Relaxed surfaces of ORb3 (P63/mcm)

Miller indices refer to the conventional cell with roughly a = 8.4 Å, c = 7.0 Å. A slab's termination, or an adsorbate's site, needn't be the most stable one. Unless it was free, the lattice is the bulk crystal's, which may come from another functional.

A (20-21) slab (16 O and 48 Rb atoms), relaxed in r2SCAN+rVV10 with the first 22 atoms held:
64
Lattice="16.4471 0 0 4.1118 16.1046 0 0 0 28.6752" pbc="T T F"
Rb 7.212 7.322 12.716
Rb 15.435 7.322 12.716
Rb 6.2 11.336 12.741
Rb 14.423 11.336 12.741
Rb 7.212 15.35 12.766
Rb 15.435 15.35 12.766
O 8.224 12.955 13.539
O 16.447 12.955 13.539
Rb 9.235 10.561 14.313
Rb 17.459 10.561 14.313
Rb 10.247 14.575 14.338
Rb 18.471 14.575 14.338
Rb 5.124 2.484 14.363
Rb 13.347 2.484 14.363
O 4.112 0.089 15.136
O 12.335 0.089 15.136
Rb 2.088 1.709 15.934
Rb 10.312 1.709 15.934
Rb 7.212 13.8 15.909
Rb 15.435 13.8 15.909
Rb 3.1 5.723 15.96
Rb 11.324 5.723 15.96
Rb 9.313 5.206 8.175
Rb 17.596 5.332 8.182
Rb 2.382 1.633 8.514
Rb 8.104 0.745 9.012
O 16.761 2.996 9.208
O 8.324 3.159 9.3
Rb 15.271 0.924 9.587
Rb 7.238 8.758 9.581
Rb 15.431 8.789 9.584
Rb 14.572 4.662 9.662
Rb 6.273 4.62 9.839
O 16.474 6.42 10.345
O 8.288 6.452 10.388
Rb 10.284 8.072 11.194
Rb 18.496 8.072 11.183
Rb 9.245 12.136 11.177
Rb 17.486 12.122 11.188
Rb 1.062 4.101 11.508
Rb 9.365 4.077 11.456
O 8.222 9.737 11.891
O 16.446 9.722 11.88
O 4.109 3.314 16.79
O 12.335 3.316 16.79
Rb 5.175 8.93 17.168
Rb 13.469 8.984 17.219
Rb 5.136 0.902 17.497
Rb 13.372 0.929 17.489
Rb 6.16 4.957 17.502
Rb 14.397 4.988 17.472
O 4.137 6.613 18.338
O 12.4 6.605 18.279
Rb 10.378 8.428 18.833
Rb 2.237 8.375 19.016
Rb 3.092 4.245 19.088
Rb 11.355 4.298 19.098
Rb 19.383 12.111 19.09
O 12.425 9.895 19.375
O 4.425 10.039 19.468
Rb 12.193 12.308 19.659
Rb 6.49 11.405 20.162
Rb 5.261 7.704 20.497
Rb 13.421 7.85 20.496
